Relaxed crystal structures

NiPt5 (Cmmm), relaxed in r2SCAN:
{"group": "Cmmm", "cell": {"a": 3.875, "b": 11.663, "c": 3.906}, "sites": [["Ni", "2a", 0, 0, 0], ["Pt", "2c", 0.5, 0, 0.5], ["Pt", "4i", 0, 0.3403, 0], ["Pt", "4j", 0, 0.1653, 0.5]]}

Pt2NiGe (P4/mmm), relaxed in r2SCAN:
{"group": "P4/mmm", "cell": {"a": 3.872, "c": 3.699}, "sites": [["Ge", "1a", 0, 0, 0], ["Ni", "1c", 0.5, 0.5, 0], ["Pt", "2e", 0, 0.5, 0.5]]}

Ni2PtB (Cmcm), relaxed in r2SCAN:
{"group": "Cmcm", "cell": {"a": 2.834, "b": 8.358, "c": 7.052}, "sites": [["Ni", "8f", 0, 0.1425, 0.0684], ["Pt", "4c", 0, 0.4229, 0.25], ["B", "4c", 0, 0.7197, 0.25]]}

Ni3Pt4Ga (I4/mmm), relaxed in r2SCAN:
{"group": "I4/mmm", "cell": {"a": 3.882, "c": 14.263}, "sites": [["Ni", "2a", 0, 0, 0], ["Ni", "4e", 0, 0, 0.2491], ["Pt", "8g", 0, 0.5, 0.1264], ["Ga", "2b", 0, 0, 0.5]]}
